Relaxed surfaces of ZnCuPt2 (P4/mmm)

Miller indices refer to the conventional cell with roughly a = 4.0 Å, c = 3.6 Å. A slab's termination, or an adsorbate's site, needn't be the most stable one. Unless it was free, the lattice is the bulk crystal's, which may come from another functional.

A (111) slab (4 Cu, 8 Pt and 4 Zn atoms), relaxed in RPBE:
16
Lattice="5.4044 0 0 2.4194 4.8326 0 0 0 20.9206" pbc="T T F"
Cu 1.526 0.942 7.107
Zn 5.458 3.371 7.056
Pt 4.226 0.943 7.183
Pt 2.736 3.357 7.183
Pt 5.734 1.878 9.344
Pt 4.246 4.286 9.344
Zn 3.015 1.862 9.367
Cu 6.93 4.281 9.368
Zn 0.536 0.331 11.553
Pt 3.221 0.315 11.577
Pt 1.724 2.739 11.577
Cu 4.444 2.745 11.552
Pt 4.729 1.25 13.738
Pt 3.235 3.669 13.738
Cu 2.025 1.251 13.813
Zn 5.917 3.655 13.864

A (111) slab with CO added as an adsorbate (1 C, 4 Cu, 1 O, 8 Pt and 4 Zn atoms), relaxed in RPBE with the first 8 atoms held:
18
Lattice="5.4044 0 0 2.4194 4.8326 0 0 0 20.9206" pbc="T T F"
Zn 5.458 3.371 5.806
Cu 1.526 0.942 5.857
Pt 4.226 0.943 5.933
Pt 2.736 3.357 5.933
Zn 3.015 1.862 8.117
Pt 5.734 1.878 8.094
Pt 4.246 4.286 8.094
Cu 6.93 4.281 8.118
Zn 0.539 0.333 10.302
Pt 3.243 0.33 10.339
Pt 1.747 2.752 10.339
Cu 4.454 2.751 10.332
Cu 2.076 1.283 12.547
Pt 4.768 1.281 12.621
Pt 3.28 3.69 12.621
Zn 5.931 3.664 12.564
C 0.429 0.265 14.053
O 0.53 0.327 15.229

A (111) slab with CO added as an adsorbate (1 C, 4 Cu, 1 O, 8 Pt and 4 Zn atoms), relaxed in RPBE with the first 8 atoms held:
18
Lattice="5.4044 0 0 2.4194 4.8326 0 0 0 20.9206" pbc="T T F"
Zn 5.458 3.371 5.806
Cu 1.526 0.942 5.857
Pt 4.226 0.943 5.933
Pt 2.736 3.357 5.933
Zn 3.015 1.862 8.117
Pt 5.734 1.878 8.094
Pt 4.246 4.286 8.094
Cu 6.93 4.281 8.118
Zn 0.547 0.348 10.306
Pt 1.74 2.745 10.311
Cu 4.475 2.738 10.345
Pt 3.281 0.354 10.356
Cu 1.903 1.244 12.5
Zn 5.829 3.625 12.528
Pt 3.159 3.674 12.479
Pt 4.571 1.212 12.75
C 4.899 1.254 14.594
O 5.04 1.26 15.744
